Relaxed structures: In0.375Ga0.625As/In0.1875Ga0.8125As0.25P0.75 on In0.125Al0.875As(001)

Each layer is strained to the substrate's lattice, and an alloy is one quasirandom cell.

Bulk In0.1875Ga0.8125As0.25P0.75, strained in its (001) plane (4 As, 13 Ga, 3 In and 12 P atoms), relaxed in r2SCAN+rVV10:
32
Lattice="8.0865 0 0 0 8.0865 0 0 0 10.8596" pbc="T T T"
Ga 0.016 4.068 0.671
Ga 4.035 4.082 0.679
Ga 4.064 8.049 0.656
In 8.059 8.057 0.657
P 6.051 3.975 1.941
P 2.046 4.065 2.02
P 5.958 0.081 2.052
As 2.117 8.065 2.132
Ga 2.096 2.099 3.397
Ga 5.982 2.064 3.355
In 6.032 6.034 3.418
Ga 2.061 5.985 3.456
As 8.075 2.12 4.678
P 4.047 2.047 4.79
P 0.092 5.96 4.76
P 3.957 6.05 4.869
Ga 4.024 0.007 6.138
Ga 4.034 4.042 6.134
Ga 0.014 4.072 6.157
In 0.016 8.057 6.154
P 6.047 4.063 7.429
P 2.044 4.047 7.458
P 5.964 8.067 7.529
P 2.122 8.076 7.559
Ga 6.026 2.058 8.74
Ga 2.055 2.048 8.753
Ga 2.063 6.029 8.836
Ga 6.027 6.025 8.819
As 0.004 2.114 10.062
P 8.081 5.965 10.088
As 4.035 2.041 10.174
P 4.053 6.046 10.192

A superlattice of the two layers (30 As, 34 Ga, 14 In and 18 P atoms), relaxed in r2SCAN:
96
Lattice="8.0865 0 0 0 8.0865 0 0 0 34.0228" pbc="T T T"
Ga 0.012 4.102 0.714
Ga 4.031 4.059 0.717
Ga 4.016 8.07 0.681
In 0.024 8.046 0.76
As 2.024 4.11 2.122
As 6.062 4.137 2.092
As 2.15 8.013 2.24
As 5.937 7.991 2.184
In 6.022 2.053 3.644
Ga 2.069 6.022 3.648
Ga 6.016 6.03 3.64
In 2.061 2.058 3.701
As 8.084 6.063 4.987
As 4.045 5.959 5.132
As 8.068 2.012 5.199
As 4.059 2.129 5.324
Ga 4.048 4.09 6.727
In 8.082 4.094 6.707
In 4.047 8.042 6.723
In 8.083 8.026 6.715
As 2.121 4.067 8.225
As 5.965 4.069 8.232
As 2.02 8.083 8.338
As 6.067 8.081 8.346
Ga 2.056 2.063 9.672
Ga 6.032 2.064 9.676
Ga 2.056 6.042 9.666
Ga 6.032 6.041 9.67
As 0.002 2.138 11.034
As 0 5.966 10.983
As 4.043 2.016 11.146
As 4.044 6.074 11.094
Ga 0.002 4.088 12.512
Ga 4.043 4.079 12.498
Ga 4.047 8.048 12.549
In 8.082 8.065 12.501
As 2.037 4.14 13.897
As 6.05 4.13 13.895
As 2.103 7.98 14.013
As 5.984 7.995 14.031
In 2.06 2.052 15.433
In 6.025 2.067 15.472
Ga 2.052 6.021 15.469
Ga 6.037 6.012 15.458
As 8.082 5.954 16.844
As 4.052 6.037 16.933
As 0.018 2.126 16.986
As 4.022 2.024 17.097
Ga 0.02 4.059 18.427
Ga 4.031 4.065 18.414
Ga 4.062 8.047 18.396
In 8.063 8.057 18.387
P 6.047 3.981 19.683
P 5.96 0.07 19.787
P 2.051 4.072 19.77
As 2.114 8.049 19.873
Ga 2.099 2.093 21.132
Ga 5.978 2.06 21.087
Ga 2.062 5.982 21.209
In 6.032 6.033 21.165
As 8.074 2.117 22.411
P 4.047 2.043 22.527
P 0.092 5.958 22.507
P 3.959 6.049 22.615
Ga 4.026 0.004 23.882
Ga 4.035 4.038 23.872
Ga 0.012 4.067 23.895
In 0.017 8.061 23.892
P 2.044 4.044 25.195
P 6.046 4.06 25.169
P 2.122 8.075 25.298
P 5.966 8.064 25.27
Ga 2.059 2.047 26.491
Ga 6.027 2.055 26.476
Ga 2.061 6.026 26.574
Ga 6.027 6.022 26.56
As 0.004 2.112 27.795
P 8.081 5.965 27.829
As 4.038 2.04 27.908
P 4.052 6.044 27.933
Ga 0.014 4.062 29.262
Ga 4.036 4.078 29.277
Ga 4.066 8.052 29.251
In 8.061 8.062 29.255
P 6.053 3.969 30.538
P 5.957 0.088 30.648
P 2.042 4.058 30.612
As 2.119 8.073 30.726
Ga 2.092 2.102 32.004
Ga 5.981 2.065 31.962
Ga 2.057 5.985 32.029
In 6.036 6.036 31.999
As 8.073 2.115 33.301
P 0.096 5.979 33.336
P 4.044 2.054 33.398
P 3.952 6.039 33.434
